Relaxed structures from a DFT study of cyclo[C(CH3)N(CH3)SiHN(CH3)] adsorbed on Ir(111)

They can include metastable forms and reference structures, such as a clean host or a free molecule. Learned potentials proposed many of the starting structures, and made any amorphous part.

A slab (C4H10Ir96N2Si), relaxed in rev-vdW-DF2 with the first 64 atoms held:
113
Lattice="10.9144 0 0 -5.4572 9.4522 0 0 0 27.5" pbc="T T F"
Ir 1.364 0.788 6
Ir 4.093 0.788 6
Ir 6.822 0.788 6
Ir 9.55 0.788 6
Ir 0 3.151 6
Ir 2.729 3.151 6
Ir 5.457 3.151 6
Ir 8.186 3.151 6
Ir -1.364 5.514 6
Ir 1.364 5.514 6
Ir 4.093 5.514 6
Ir 6.822 5.514 6
Ir -2.729 7.877 6
Ir 0 7.877 6
Ir 2.729 7.877 6
Ir 5.457 7.877 6
Ir 0 0 8.228
Ir 2.729 0 8.228
Ir 5.457 0 8.228
Ir 8.186 0 8.228
Ir -1.364 2.363 8.228
Ir 1.364 2.363 8.228
Ir 4.093 2.363 8.228
Ir 6.822 2.363 8.228
Ir -2.729 4.726 8.228
Ir 0 4.726 8.228
Ir 2.729 4.726 8.228
Ir 5.457 4.726 8.228
Ir -4.093 7.089 8.228
Ir -1.364 7.089 8.228
Ir 1.364 7.089 8.228
Ir 4.093 7.089 8.228
Ir 0 1.575 10.456
Ir 2.729 1.575 10.456
Ir 5.457 1.575 10.456
Ir 8.186 1.575 10.456
Ir -1.364 3.938 10.456
Ir 1.364 3.938 10.456
Ir 4.093 3.938 10.456
Ir 6.822 3.938 10.456
Ir -2.729 6.301 10.456
Ir 0 6.301 10.456
Ir 2.729 6.301 10.456
Ir 5.457 6.301 10.456
Ir -4.093 8.665 10.456
Ir -1.364 8.665 10.456
Ir 1.364 8.665 10.456
Ir 4.093 8.665 10.456
Ir 1.364 0.788 12.684
Ir 4.093 0.788 12.684
Ir 6.822 0.788 12.684
Ir 9.55 0.788 12.684
Ir 0 3.151 12.684
Ir 2.729 3.151 12.684
Ir 5.457 3.151 12.684
Ir 8.186 3.151 12.684
Ir -1.364 5.514 12.684
Ir 1.364 5.514 12.684
Ir 4.093 5.514 12.684
Ir 6.822 5.514 12.684
Ir -2.729 7.877 12.684
Ir 0 7.877 12.684
Ir 2.729 7.877 12.684
Ir 5.457 7.877 12.684
Ir -1.358 2.353 14.922
Ir 1.353 2.357 14.915
Ir 4.097 2.369 14.885
Ir 6.842 2.358 14.916
Ir -2.716 4.711 14.905
Ir -0.006 4.708 14.909
Ir 2.727 4.729 14.901
Ir 5.467 4.731 14.908
Ir -1.359 7.075 14.896
Ir 1.371 7.08 14.9
Ir 4.1 7.112 14.915
Ir 6.824 7.082 14.899
Ir -2.727 9.448 14.896
Ir 0.008 9.448 14.894
Ir 2.743 9.45 14.91
Ir 5.454 9.447 14.909
Ir 0.09 1.534 17.106
Ir 8.119 1.542 17.109
Ir 2.771 1.577 17.066
Ir 5.438 1.573 17.064
Ir 4.103 3.939 17.078
Ir 1.403 3.957 17.087
Ir 6.805 3.96 17.083
Ir -2.712 6.289 17.085
Ir 0.007 6.288 17.083
Ir 2.742 6.309 17.085
Ir 5.463 6.31 17.088
Ir -4.048 8.621 17.07
Ir 1.344 8.626 17.071
Ir -1.351 8.654 17.075
Ir -1.355 3.942 17.229
Ir 4.104 8.695 17.279
C 9.565 0.247 19.177
N -0.226 1.267 19.183
N 8.447 1.274 19.183
Si -1.341 2.748 19.194
H 1.444 0.11 19.787
H 6.772 0.128 19.794
H 1.645 1.876 19.889
H 6.582 1.896 19.893
C 0.935 1.052 20.049
C 7.287 1.068 20.054
H 3.213 8.101 20.295
H 4.981 8.082 20.285
C 4.104 8.74 20.346
H -1.333 3.311 20.59
H 0.629 1.032 21.108
H 7.596 1.049 21.112
H 4.115 9.265 21.319
